Relaxed structures from a DFT study of Mo substituting for Al at the Σ5 (310)[001] symmetric tilt grain boundary in CsCl-type RuAl

They can include metastable forms and reference structures, such as a clean host or a free molecule. Learned potentials proposed many of the starting structures, and made any amorphous part.

A periodic cell (Al77MoRu78), relaxed in r2SCAN with the first 24 atoms held:
156
Lattice="8.9491 0 0 0 9.4332 0 0 0 25.0331" pbc="T T T"
Ru 1.492 8.683 0.612
Ru 4.475 8.683 0.612
Ru 7.458 8.683 0.612
Al 0 4.099 0.861
Al 2.983 4.099 0.861
Al 5.966 4.099 0.861
Ru 1.492 5.923 1.692
Ru 4.475 5.923 1.692
Ru 7.458 5.923 1.692
Al 0 0.98 1.961
Al 2.983 0.98 1.961
Al 5.966 0.98 1.961
Al 0 8.631 23.527
Al 2.983 8.631 23.527
Al 5.966 8.631 23.527
Ru 1.492 3.82 23.87
Ru 4.475 3.82 23.87
Ru 7.458 3.82 23.87
Al 0 1.786 24.472
Al 2.983 1.786 24.472
Al 5.966 1.786 24.472
Ru 0 6.539 24.729
Ru 2.983 6.539 24.729
Ru 5.966 6.539 24.729
Ru 1.491 2.956 2.534
Ru 4.475 2.957 2.532
Ru 7.458 2.956 2.534
Al 0 7.748 2.633
Al 2.983 7.747 2.632
Al 5.966 7.747 2.632
Al 0 4.809 3.613
Al 2.979 4.814 3.606
Al 5.971 4.814 3.606
Ru 1.493 0.098 3.681
Ru 4.475 0.097 3.68
Ru 7.456 0.098 3.681
Al 0 2.023 4.53
Al 2.984 2.025 4.525
Al 5.966 2.025 4.525
Ru 1.49 6.711 4.488
Ru 4.474 6.712 4.484
Ru 7.459 6.711 4.488
Ru 4.475 3.875 5.449
Ru 1.494 3.867 5.463
Ru 7.456 3.867 5.463
Al 0 8.54 5.538
Al 2.982 8.542 5.543
Al 5.967 8.541 5.543
Ru 1.497 1.035 6.423
Ru 4.475 1.034 6.414
Ru 7.454 1.034 6.423
Al 0.001 5.774 6.376
Al 2.979 5.775 6.366
Al 5.971 5.775 6.366
Al 0.001 2.903 7.331
Al 3.019 2.909 7.33
Al 5.932 2.909 7.33
Ru 1.496 7.602 7.412
Ru 4.475 7.602 7.396
Ru 7.455 7.602 7.412
Al 0.001 0.061 8.224
Ru 4.476 4.811 8.235
Al 3.015 0.083 8.275
Al 5.936 0.083 8.275
Ru 1.491 4.789 8.253
Ru 7.46 4.789 8.252
Ru 1.512 1.952 9.257
Ru 7.44 1.951 9.255
Al 0.001 6.58 9.29
Al 2.997 6.588 9.282
Al 5.954 6.588 9.282
Ru 4.476 1.983 9.366
Al 0.001 3.908 10.036
Al 2.991 3.937 10.011
Al 5.96 3.937 10.011
Ru 1.483 8.487 10.185
Ru 4.476 8.481 10.19
Ru 7.469 8.486 10.185
Mo 0.001 0.941 10.941
Al 2.99 0.813 11.033
Al 5.963 0.813 11.032
Ru 1.491 5.618 11.34
Ru 4.476 5.602 11.332
Ru 7.461 5.618 11.341
Al 0.001 7.646 11.983
Al 3.002 7.635 11.961
Al 5.948 7.635 11.961
Ru 3.031 2.916 12.223
Ru 5.92 2.916 12.223
Ru 0.003 2.92 12.297
Ru 1.48 0.766 13.147
Ru 7.475 0.769 13.147
Ru 4.478 0.739 13.161
Al 2.994 5.349 13.387
Al 5.958 5.348 13.386
Al 0.003 5.369 13.409
Ru 1.513 3.539 14.249
Ru 4.476 3.514 14.247
Ru 7.44 3.54 14.249
Al 0.002 8.46 14.499
Al 2.983 8.455 14.493
Al 5.971 8.456 14.493
Ru 1.498 6.486 15.085
Ru 4.477 6.485 15.087
Ru 7.455 6.486 15.084
Al 0.002 1.702 15.18
Al 2.984 1.687 15.174
Al 5.969 1.687 15.174
Al 0.002 4.636 16.159
Al 2.99 4.641 16.166
Al 5.964 4.641 16.165
Ru 1.493 9.338 16.222
Ru 4.477 9.335 16.22
Ru 7.461 9.339 16.222
Ru 1.496 2.729 17.024
Ru 4.476 2.724 17.02
Ru 7.457 2.729 17.024
Al 0.002 7.407 17.07
Al 2.985 7.41 17.073
Al 5.968 7.41 17.073
Ru 1.492 5.568 18.027
Ru 4.476 5.569 18.028
Ru 7.46 5.568 18.027
Al 0.002 0.89 18.079
Al 2.985 0.888 18.079
Al 5.968 0.888 18.079
Al 0.001 3.643 18.902
Al 2.985 3.644 18.902
Al 5.966 3.644 18.902
Ru 1.492 8.396 18.96
Ru 4.476 8.397 18.959
Ru 7.459 8.396 18.96
Ru 1.492 1.813 19.938
Ru 4.475 1.813 19.938
Ru 7.458 1.813 19.938
Al 0.001 6.548 19.922
Al 2.984 6.549 19.921
Al 5.967 6.549 19.922
Ru 1.492 4.611 20.769
Ru 4.475 4.611 20.769
Ru 7.458 4.611 20.769
Al 0 9.322 20.825
Al 2.983 9.321 20.825
Al 5.967 9.321 20.825
Al 0.001 2.829 21.823
Al 2.984 2.829 21.824
Al 5.966 2.829 21.824
Ru 1.492 7.45 21.876
Ru 4.475 7.451 21.875
Ru 7.458 7.45 21.876
Al 0 5.489 22.536
Al 2.984 5.489 22.536
Al 5.966 5.489 22.536
Ru 1.492 0.954 22.703
Ru 4.475 0.954 22.703
Ru 7.458 0.954 22.703

A slab (Al77MoRu78, net moment 4.2 μB), relaxed in r2SCAN with the first 24 atoms held:
156
Lattice="8.9491 0 0 0 9.4332 0 0 0 37.64" pbc="T T F"
Al 0.002 8.624 17.707
Al 2.985 8.624 17.707
Al 5.968 8.624 17.707
Ru 1.493 3.805 18.046
Ru 4.476 3.805 18.046
Ru 7.459 3.805 18.046
Al 0.002 1.776 18.647
Al 2.985 1.776 18.647
Al 5.968 1.776 18.647
Ru 0.002 6.536 18.913
Ru 2.985 6.536 18.913
Ru 5.968 6.536 18.913
Ru 1.493 8.679 19.827
Ru 4.476 8.679 19.827
Ru 7.459 8.679 19.827
Al 0.002 4.094 20.071
Al 2.985 4.094 20.071
Al 5.968 4.094 20.071
Ru 1.493 5.921 20.908
Ru 4.476 5.921 20.908
Ru 7.459 5.921 20.908
Al 0.002 0.979 21.171
Al 2.985 0.979 21.171
Al 5.968 0.979 21.171
Ru 0.005 2.753 6.496
Ru 2.987 2.753 6.495
Ru 5.97 2.753 6.496
Ru 1.496 0.964 7.484
Ru 4.479 0.964 7.484
Ru 7.462 0.965 7.483
Al 0.003 5.383 7.597
Al 2.986 5.383 7.596
Al 5.969 5.384 7.597
Ru 1.494 3.552 8.397
Ru 4.477 3.552 8.397
Ru 7.46 3.552 8.397
Al 0.003 8.407 8.424
Al 2.986 8.407 8.424
Al 5.969 8.407 8.424
Ru 1.495 6.485 9.229
Ru 4.478 6.485 9.228
Ru 7.461 6.485 9.229
Al 0.003 1.701 9.443
Al 2.986 1.7 9.443
Al 5.969 1.701 9.443
Al 0.003 4.644 10.338
Al 2.986 4.644 10.338
Al 5.968 4.644 10.338
Ru 1.495 9.275 10.315
Ru 4.478 9.275 10.314
Ru 7.461 9.275 10.314
Ru 1.494 2.732 11.223
Ru 4.477 2.732 11.223
Ru 7.46 2.732 11.223
Al 0.003 7.4 11.211
Al 2.986 7.4 11.211
Al 5.969 7.4 11.211
Al 0.002 0.842 12.195
Al 2.986 0.841 12.195
Al 5.969 0.842 12.195
Ru 1.494 5.556 12.201
Ru 4.477 5.556 12.201
Ru 7.46 5.555 12.201
Al 0.002 3.637 13.101
Al 2.985 3.637 13.101
Al 5.968 3.637 13.101
Ru 1.494 8.379 13.116
Ru 4.477 8.379 13.116
Ru 7.46 8.379 13.116
Ru 1.493 1.782 14.085
Ru 4.476 1.782 14.085
Ru 7.46 1.782 14.085
Al 0.002 6.535 14.093
Al 2.985 6.535 14.093
Al 5.968 6.535 14.093
Ru 1.493 4.601 14.955
Ru 4.476 4.601 14.955
Ru 7.459 4.601 14.955
Al 0.002 9.305 14.993
Al 2.985 9.305 14.993
Al 5.968 9.305 14.993
Al 0.002 2.808 15.983
Al 2.985 2.809 15.983
Al 5.968 2.809 15.983
Ru 1.493 7.439 16.049
Ru 4.476 7.439 16.049
Ru 7.459 7.439 16.049
Al 0.002 5.479 16.721
Al 2.985 5.479 16.721
Al 5.968 5.479 16.721
Ru 1.494 0.942 16.872
Ru 4.476 0.942 16.872
Ru 7.46 0.942 16.872
Ru 1.492 2.96 21.763
Ru 4.477 2.958 21.756
Ru 7.461 2.96 21.763
Al 0.002 7.741 21.862
Al 2.983 7.743 21.857
Al 5.969 7.744 21.857
Al 0.002 4.816 22.833
Al 2.981 4.814 22.835
Al 5.971 4.814 22.835
Ru 1.493 0.104 22.893
Ru 4.476 0.105 22.886
Ru 7.46 0.104 22.893
Ru 1.493 6.715 23.728
Ru 4.476 6.71 23.713
Ru 7.458 6.715 23.729
Al 0.002 2.023 23.763
Al 2.983 2.022 23.754
Al 5.97 2.022 23.755
Ru 1.494 3.87 24.707
Ru 4.476 3.866 24.688
Ru 7.459 3.87 24.706
Al 0.002 8.565 24.745
Al 3.001 8.562 24.734
Al 5.952 8.563 24.734
Ru 4.476 1.027 25.648
Al 0.002 5.778 25.593
Al 2.996 5.779 25.607
Al 5.958 5.779 25.607
Ru 1.497 1.026 25.658
Ru 7.457 1.027 25.659
Al 0.003 2.888 26.592
Al 3.006 2.882 26.581
Al 5.946 2.881 26.58
Ru 1.499 7.645 26.614
Ru 4.477 7.638 26.615
Ru 7.455 7.645 26.614
Al 2.994 0.097 27.55
Al 5.96 0.098 27.55
Ru 1.496 4.785 27.474
Ru 4.477 4.801 27.461
Ru 7.458 4.784 27.474
Al 0.003 0.103 27.552
Mo 0.003 6.59 28.442
Al 3.009 6.656 28.475
Al 5.946 6.655 28.475
Ru 1.499 2.021 28.561
Ru 4.478 2.014 28.552
Ru 7.456 2.021 28.561
Al 0.002 3.861 29.409
Al 3.009 3.898 29.355
Al 5.946 3.899 29.356
Ru 1.498 8.565 29.503
Ru 4.478 8.575 29.509
Ru 7.458 8.564 29.502
Al 0.002 0.95 30.188
Al 2.994 0.968 30.186
Al 5.962 0.968 30.187
Ru 1.498 5.686 30.35
Ru 7.459 5.687 30.349
Ru 4.477 5.69 30.356
Al 0.003 7.467 31.188
Al 3 7.462 31.163
Al 5.955 7.461 31.163

A slab (Al77MoRu78, net moment 2 μB), relaxed in r2SCAN with the first 24 atoms held:
156
Lattice="8.9491 0 0 0 9.4332 0 0 0 37.64" pbc="T T F"
Al 0.002 8.624 17.707
Al 2.985 8.624 17.707
Al 5.968 8.624 17.707
Ru 1.493 3.805 18.046
Ru 4.476 3.805 18.046
Ru 7.459 3.805 18.046
Al 0.002 1.776 18.647
Al 2.985 1.776 18.647
Al 5.968 1.776 18.647
Ru 0.002 6.536 18.913
Ru 2.985 6.536 18.913
Ru 5.968 6.536 18.913
Ru 1.493 8.679 19.827
Ru 4.476 8.679 19.827
Ru 7.459 8.679 19.827
Al 0.002 4.094 20.071
Al 2.985 4.094 20.071
Al 5.968 4.094 20.071
Ru 1.493 5.921 20.908
Ru 4.476 5.921 20.908
Ru 7.459 5.921 20.908
Al 0.002 0.979 21.171
Al 2.985 0.979 21.171
Al 5.968 0.979 21.171
Ru 0.002 2.775 6.433
Ru 3.023 2.756 6.466
Ru 5.931 2.757 6.466
Ru 1.487 0.97 7.487
Ru 4.477 0.97 7.462
Ru 7.467 0.97 7.487
Al 0.001 5.398 7.587
Al 2.974 5.414 7.587
Al 5.978 5.413 7.587
Ru 1.485 3.565 8.376
Ru 4.475 3.583 8.354
Ru 7.466 3.565 8.376
Al 0.001 8.378 8.357
Al 3.005 8.4 8.393
Al 5.947 8.4 8.393
Ru 1.495 6.506 9.22
Ru 4.476 6.481 9.226
Ru 7.457 6.506 9.221
Al 3.006 1.717 9.417
Al 5.946 1.718 9.417
Mo 0.002 1.631 9.498
Al 2.983 4.642 10.322
Al 5.968 4.642 10.322
Al 0.001 4.653 10.316
Ru 1.499 9.264 10.307
Ru 4.476 9.273 10.297
Ru 7.453 9.264 10.306
Ru 1.492 2.725 11.227
Ru 4.476 2.736 11.21
Ru 7.459 2.724 11.228
Al 0.002 7.378 11.217
Al 3.012 7.372 11.222
Al 5.939 7.372 11.223
Al 0.001 0.825 12.25
Al 3.008 0.838 12.199
Al 5.944 0.837 12.199
Ru 1.495 5.54 12.19
Ru 4.475 5.539 12.198
Ru 7.456 5.54 12.189
Al 0.001 3.645 13.113
Al 3.003 3.643 13.12
Al 5.948 3.643 13.12
Ru 1.5 8.374 13.101
Ru 4.476 8.373 13.122
Ru 7.452 8.374 13.101
Ru 1.5 1.788 14.079
Ru 4.476 1.781 14.093
Ru 7.451 1.788 14.079
Al 0.001 6.534 14.081
Al 2.984 6.529 14.09
Al 5.967 6.529 14.089
Ru 1.492 4.603 14.958
Ru 4.476 4.606 14.97
Ru 7.459 4.603 14.958
Al 0.001 9.306 14.989
Al 2.982 9.303 14.99
Al 5.97 9.303 14.99
Al 0.001 2.806 15.979
Al 2.984 2.811 15.987
Al 5.968 2.811 15.987
Ru 1.492 7.443 16.042
Ru 7.461 7.443 16.042
Ru 4.476 7.439 16.052
Al 0.001 5.481 16.72
Al 2.979 5.483 16.724
Al 5.973 5.484 16.724
Ru 1.494 0.943 16.87
Ru 4.476 0.942 16.873
Ru 7.46 0.942 16.87
Ru 1.493 2.96 21.758
Ru 4.476 2.96 21.757
Ru 7.46 2.96 21.757
Al 0.002 7.744 21.86
Al 2.985 7.744 21.86
Al 5.967 7.744 21.86
Al 0.002 4.818 22.831
Al 2.985 4.818 22.831
Al 5.968 4.818 22.831
Ru 1.493 0.104 22.896
Ru 4.476 0.104 22.896
Ru 7.459 0.104 22.896
Ru 1.493 6.716 23.721
Ru 4.476 6.716 23.721
Ru 7.459 6.716 23.721
Al 0.002 2.025 23.753
Al 2.985 2.025 23.753
Al 5.968 2.025 23.753
Ru 1.494 3.871 24.693
Ru 4.477 3.871 24.693
Ru 7.46 3.871 24.693
Al 0.002 8.561 24.753
Al 2.985 8.561 24.753
Al 5.968 8.561 24.753
Al 0.003 5.782 25.607
Al 2.986 5.782 25.607
Al 5.969 5.782 25.607
Ru 1.494 1.042 25.653
Ru 4.477 1.042 25.653
Ru 7.46 1.042 25.653
Al 0.003 2.914 26.589
Al 2.986 2.914 26.589
Al 5.969 2.914 26.589
Ru 1.494 7.639 26.611
Ru 4.477 7.639 26.611
Ru 7.46 7.639 26.611
Al 0.004 0.091 27.541
Al 2.987 0.091 27.541
Al 5.97 0.091 27.541
Ru 1.495 4.809 27.464
Ru 4.478 4.81 27.464
Ru 7.461 4.81 27.464
Ru 1.496 2.013 28.548
Ru 4.479 2.013 28.548
Ru 7.462 2.013 28.548
Al 0.003 6.653 28.464
Al 2.986 6.653 28.464
Al 5.969 6.653 28.464
Al 0.003 3.894 29.334
Al 2.986 3.894 29.334
Al 5.97 3.894 29.334
Ru 1.495 8.554 29.495
Ru 4.479 8.554 29.495
Ru 7.462 8.554 29.495
Al 0.003 0.944 30.169
Al 2.986 0.944 30.169
Al 5.969 0.944 30.169
Ru 1.496 5.667 30.341
Ru 4.479 5.667 30.341
Ru 7.462 5.667 30.341
Al 0.003 7.441 31.14
Al 2.986 7.441 31.14
Al 5.969 7.441 31.14

A slab (Al77MoRu78, net moment 3.9 μB), relaxed in r2SCAN with the first 24 atoms held:
156
Lattice="8.9491 0 0 0 9.4332 0 0 0 37.64" pbc="T T F"
Al 0.002 8.624 17.707
Al 2.985 8.624 17.707
Al 5.968 8.624 17.707
Ru 1.493 3.805 18.046
Ru 4.476 3.805 18.046
Ru 7.459 3.805 18.046
Al 0.002 1.776 18.647
Al 2.985 1.776 18.647
Al 5.968 1.776 18.647
Ru 0.002 6.536 18.913
Ru 2.985 6.536 18.913
Ru 5.968 6.536 18.913
Ru 1.493 8.679 19.827
Ru 4.476 8.679 19.827
Ru 7.459 8.679 19.827
Al 0.002 4.094 20.071
Al 2.985 4.094 20.071
Al 5.968 4.094 20.071
Ru 1.493 5.921 20.908
Ru 4.476 5.921 20.908
Ru 7.459 5.921 20.908
Al 0.002 0.979 21.171
Al 2.985 0.979 21.171
Al 5.968 0.979 21.171
Ru 0.005 2.749 6.505
Ru 2.996 2.765 6.485
Ru 5.961 2.764 6.485
Ru 1.51 0.948 7.505
Ru 7.447 0.947 7.508
Ru 4.478 0.991 7.47
Al 0.003 5.386 7.545
Al 2.996 5.378 7.581
Al 5.957 5.376 7.582
Ru 1.496 3.575 8.399
Ru 4.477 3.555 8.401
Ru 7.459 3.575 8.398
Mo 0.002 8.432 8.404
Al 3.017 8.386 8.363
Al 5.937 8.387 8.363
Ru 1.491 6.485 9.221
Ru 4.478 6.474 9.218
Ru 7.463 6.485 9.22
Al 0.003 1.744 9.437
Al 3.002 1.713 9.447
Al 5.953 1.713 9.448
Al 0.002 4.626 10.344
Al 5.956 4.621 10.35
Ru 1.482 9.258 10.265
Ru 4.477 9.27 10.3
Ru 7.473 9.258 10.266
Al 2.998 4.622 10.35
Ru 1.499 2.71 11.224
Ru 4.477 2.725 11.236
Ru 7.455 2.711 11.225
Al 0.002 7.384 11.232
Al 3 7.396 11.215
Al 5.955 7.397 11.215
Al 0.002 0.838 12.195
Al 3.003 0.842 12.212
Al 5.95 0.842 12.212
Ru 1.494 5.553 12.188
Ru 4.477 5.553 12.203
Ru 7.458 5.552 12.188
Al 0.002 3.634 13.094
Al 2.982 3.637 13.105
Al 5.971 3.636 13.105
Ru 1.493 8.382 13.097
Ru 4.477 8.372 13.12
Ru 7.46 8.381 13.098
Ru 1.492 1.78 14.086
Ru 4.476 1.785 14.098
Ru 7.461 1.78 14.086
Al 0.002 6.533 14.091
Al 2.981 6.534 14.091
Al 5.972 6.534 14.091
Ru 1.492 4.601 14.954
Ru 4.476 4.601 14.958
Ru 7.461 4.601 14.954
Al 0.002 9.302 14.986
Al 2.984 9.302 14.991
Al 5.97 9.302 14.991
Al 0.002 2.808 15.982
Al 2.981 2.811 15.987
Al 5.972 2.811 15.987
Ru 1.493 7.442 16.044
Ru 4.477 7.44 16.05
Ru 7.46 7.442 16.044
Al 0.002 5.481 16.719
Al 2.983 5.481 16.72
Al 5.969 5.481 16.72
Ru 1.493 0.941 16.873
Ru 4.477 0.943 16.872
Ru 7.46 0.941 16.872
Ru 1.493 2.96 21.758
Ru 4.476 2.96 21.757
Ru 7.459 2.96 21.758
Al 0.001 7.744 21.859
Al 2.984 7.744 21.859
Al 5.968 7.744 21.859
Al 0.002 4.818 22.831
Al 2.985 4.818 22.831
Al 5.968 4.818 22.831
Ru 1.493 0.104 22.896
Ru 4.476 0.104 22.896
Ru 7.459 0.104 22.896
Ru 1.493 6.716 23.72
Ru 4.476 6.716 23.72
Ru 7.459 6.716 23.721
Al 0.002 2.025 23.753
Al 2.985 2.025 23.753
Al 5.968 2.025 23.753
Ru 1.494 3.871 24.693
Ru 4.477 3.871 24.693
Ru 7.46 3.871 24.693
Al 0.002 8.561 24.753
Al 2.985 8.561 24.753
Al 5.968 8.561 24.753
Al 0.003 5.782 25.606
Al 2.986 5.782 25.606
Al 5.969 5.782 25.606
Ru 1.494 1.042 25.653
Ru 4.477 1.042 25.653
Ru 7.46 1.042 25.653
Al 0.003 2.914 26.589
Al 2.986 2.914 26.589
Al 5.969 2.914 26.589
Ru 1.494 7.639 26.611
Ru 4.477 7.639 26.611
Ru 7.46 7.639 26.611
Al 0.004 0.091 27.541
Al 2.987 0.091 27.541
Al 5.97 0.091 27.541
Ru 1.495 4.809 27.464
Ru 4.478 4.809 27.464
Ru 7.461 4.809 27.464
Ru 1.496 2.013 28.548
Ru 4.479 2.013 28.548
Ru 7.462 2.013 28.548
Al 0.003 6.652 28.464
Al 2.986 6.652 28.464
Al 5.969 6.652 28.464
Al 0.003 3.894 29.334
Al 2.986 3.894 29.334
Al 5.97 3.894 29.334
Ru 1.495 8.554 29.495
Ru 4.479 8.554 29.495
Ru 7.462 8.554 29.495
Al 0.003 0.944 30.169
Al 2.986 0.944 30.169
Al 5.969 0.944 30.169
Ru 1.496 5.667 30.341
Ru 4.479 5.667 30.341
Ru 7.462 5.667 30.341
Al 0.003 7.44 31.14
Al 2.986 7.44 31.14
Al 5.969 7.44 31.14

A slab (Al77MoRu78, net moment 1.6 μB), relaxed in r2SCAN with the first 24 atoms held:
156
Lattice="8.9491 0 0 0 9.4332 0 0 0 37.64" pbc="T T F"
Al 0.002 8.624 17.707
Al 2.985 8.624 17.707
Al 5.968 8.624 17.707
Ru 1.493 3.805 18.046
Ru 4.476 3.805 18.046
Ru 7.459 3.805 18.046
Al 0.002 1.776 18.647
Al 2.985 1.776 18.647
Al 5.968 1.776 18.647
Ru 0.002 6.536 18.913
Ru 2.985 6.536 18.913
Ru 5.968 6.536 18.913
Ru 1.493 8.679 19.827
Ru 4.476 8.679 19.827
Ru 7.459 8.679 19.827
Al 0.002 4.094 20.071
Al 2.985 4.094 20.071
Al 5.968 4.094 20.071
Ru 1.493 5.921 20.908
Ru 4.476 5.921 20.908
Ru 7.459 5.921 20.908
Al 0.002 0.979 21.171
Al 2.985 0.979 21.171
Al 5.968 0.979 21.171
Ru 0.004 2.744 6.478
Ru 3.014 2.725 6.491
Ru 5.941 2.725 6.492
Ru 4.478 0.941 7.481
Ru 1.49 0.95 7.491
Ru 7.467 0.95 7.491
Al 0.002 5.388 7.609
Al 2.978 5.395 7.607
Al 5.976 5.395 7.608
Ru 1.494 3.553 8.384
Ru 4.477 3.56 8.379
Ru 7.46 3.553 8.384
Al 0.003 8.407 8.428
Al 2.979 8.403 8.437
Al 5.975 8.403 8.437
Ru 1.492 6.488 9.236
Ru 4.477 6.486 9.233
Ru 7.463 6.488 9.237
Al 0.003 1.702 9.437
Al 2.983 1.7 9.435
Al 5.971 1.7 9.434
Al 0.002 4.638 10.334
Al 2.983 4.641 10.336
Al 5.971 4.641 10.336
Ru 1.493 9.276 10.32
Ru 4.477 9.276 10.316
Ru 7.462 9.277 10.321
Ru 1.494 2.732 11.219
Ru 4.477 2.733 11.215
Ru 7.459 2.732 11.219
Al 0.002 7.401 11.218
Al 2.985 7.401 11.216
Al 5.969 7.401 11.216
Al 0.002 0.844 12.197
Al 2.986 0.844 12.194
Al 5.967 0.844 12.194
Ru 1.493 5.554 12.2
Ru 4.476 5.555 12.199
Ru 7.46 5.554 12.2
Al 0.002 3.636 13.098
Al 2.986 3.637 13.097
Al 5.967 3.637 13.097
Ru 1.494 8.38 13.118
Ru 4.476 8.38 13.117
Ru 7.459 8.38 13.118
Ru 1.494 1.783 14.085
Ru 4.476 1.783 14.084
Ru 7.458 1.783 14.085
Al 0.002 6.535 14.093
Al 2.985 6.535 14.092
Al 5.967 6.535 14.092
Ru 1.493 4.601 14.954
Ru 4.476 4.601 14.954
Ru 7.459 4.601 14.954
Al 0.002 9.306 14.994
Al 2.985 9.306 14.994
Al 5.968 9.306 14.994
Al 0.002 2.809 15.983
Al 2.985 2.809 15.983
Al 5.968 2.809 15.983
Ru 1.493 7.439 16.049
Ru 4.476 7.439 16.049
Ru 7.459 7.439 16.049
Al 0.001 5.478 16.72
Al 2.985 5.478 16.72
Al 5.968 5.478 16.72
Ru 1.494 0.942 16.872
Ru 4.476 0.942 16.872
Ru 7.46 0.942 16.872
Ru 1.492 2.96 21.763
Ru 4.477 2.959 21.756
Ru 7.461 2.96 21.763
Al 0.002 7.741 21.862
Al 2.983 7.743 21.857
Al 5.969 7.744 21.857
Al 0.001 4.816 22.833
Al 2.981 4.814 22.835
Al 5.971 4.814 22.834
Ru 1.492 0.104 22.893
Ru 4.476 0.105 22.886
Ru 7.46 0.104 22.893
Ru 1.493 6.716 23.728
Ru 4.476 6.71 23.713
Ru 7.458 6.715 23.729
Al 0.001 2.023 23.763
Al 2.983 2.022 23.754
Al 5.97 2.022 23.755
Ru 1.493 3.87 24.707
Ru 4.476 3.867 24.687
Ru 7.459 3.871 24.706
Al 0.002 8.565 24.745
Al 3.001 8.562 24.734
Al 5.952 8.563 24.734
Ru 4.476 1.027 25.648
Al 0.002 5.778 25.593
Al 2.996 5.779 25.607
Al 5.958 5.779 25.607
Ru 1.497 1.027 25.658
Ru 7.457 1.027 25.659
Al 0.003 2.889 26.592
Al 3.006 2.882 26.58
Al 5.946 2.881 26.579
Ru 1.498 7.645 26.614
Ru 4.477 7.638 26.615
Ru 7.455 7.645 26.614
Al 2.994 0.097 27.549
Al 5.96 0.098 27.549
Ru 1.496 4.785 27.475
Ru 4.477 4.801 27.461
Ru 7.457 4.784 27.474
Al 0.003 0.104 27.552
Mo 0.003 6.59 28.443
Al 3.008 6.656 28.475
Al 5.946 6.656 28.475
Ru 1.499 2.021 28.561
Ru 4.478 2.014 28.551
Ru 7.456 2.021 28.561
Al 0.002 3.861 29.409
Al 3.01 3.898 29.355
Al 5.945 3.898 29.356
Ru 1.497 8.566 29.504
Ru 4.478 8.575 29.509
Ru 7.458 8.565 29.503
Al 0.002 0.951 30.187
Al 2.994 0.969 30.186
Al 5.961 0.969 30.186
Ru 7.458 5.687 30.349
Ru 1.498 5.686 30.35
Ru 4.477 5.69 30.356
Al 0.003 7.467 31.188
Al 3 7.462 31.163
Al 5.954 7.46 31.163
